Relaxed crystal structures

Cr2CCl2 (P-3m1), relaxed in r2SCAN+U:
{"group": "P-3m1", "cell": {"a": 3.221, "c": 8.665}, "sites": [["C", "1a", 0, 0, 0], ["Cr", "2d", "1/3", "2/3", 0.1206], ["Cl", "2d", "2/3", "1/3", 0.3034]]}

Cr2NCl3 (P21/m), relaxed in r2SCAN+U:
{"group": "P2_1/m", "cell": {"a": 8.054, "b": 3.16, "c": 8.339, "beta": 104.42}, "sites": [["Cr", "2e", 0.9256, 0.25, 0.8469], ["Cr", "2e", 0.7134, 0.25, 0.0435], ["N", "2e", 0.8421, 0.75, 0.9714], ["Cl", "2e", 0.9283, 0.25, 0.2917], ["Cl", "2e", 0.289, 0.75, 0.3845], ["Cl", "2e", 0.5563, 0.75, 0.1727]]}

Cr2OCl2 (Fddd), relaxed in r2SCAN+U:
{"group": "Fddd", "origin": 2, "cell": {"a": 7.35, "b": 10.21, "c": 10.06}, "sites": [["Cr", "16c", 0, 0, 0], ["O", "8a", 0.125, 0.125, 0.125], ["Cl", "16g", 0.125, 0.125, 0.8207]]}

Cr2OCl2 (Fddd), relaxed in HSE06:
{"group": "Fddd", "origin": 2, "cell": {"a": 7.628, "b": 9.996, "c": 10.117}, "sites": [["Cr", "16c", 0, 0, 0], ["O", "8a", 0.125, 0.125, 0.125], ["Cl", "16g", 0.125, 0.125, 0.8236]]}

Cr2OCl2 (C2/m), relaxed in r2SCAN+U:
{"group": "C2/m", "cell": {"a": 5.809, "b": 5.621, "c": 6.223, "beta": 109.71}, "sites": [["Cr", "4e", 0.25, 0.25, 0], ["O", "2a", 0, 0, 0], ["Cl", "4i", 0.6689, 0, 0.2873]]}

Cr2OCl2 (C2/c), relaxed in r2SCAN+U:
{"group": "I2/a", "cell": {"a": 6.287, "b": 9.905, "c": 12.643, "beta": 104.47}, "sites": [["Cr", "8f", 0.0195, -0.0015, 0.127], ["Cr", "4e", 0.25, 0.2584, 0], ["Cr", "4d", 0.25, 0.25, 0.25], ["O", "8f", 0.2662, 0.1262, 0.1231], ["Cl", "8f", 0.774, 0.18, 0.1336], ["Cl", "8f", 0.2573, 0.4324, 0.1328]]}

TlCrCl3 (C2221), relaxed in r2SCAN+U:
{"group": "C222_1", "cell": {"a": 7.184, "b": 11.931, "c": 23.707}, "sites": [["Tl", "4a", 0.0152, 0, 0], ["Tl", "8c", 0.0257, 0.3258, 0.1221], ["Tl", "4b", 0, 0.6547, 0.25], ["Cr", "8c", 0.0187, 0.6612, 0.0616], ["Cr", "8c", 0.0133, -0.0148, 0.1834], ["Cl", "4a", 0.4661, 0, 0], ["Cl", "8c", 0.2756, 0.741, 0.9866], ["Cl", "8c", 0.7657, 0.575, 0.1358], ["Cl", "8c", 0.2648, 0.5647, 0.1089], ["Cl", "8c", 0.0682, 0.8182, 0.1259], ["Cl", "4b", 0, 0.14, 0.25], ["Cl", "8c", 0.2385, 0.8979, 0.2673]]}
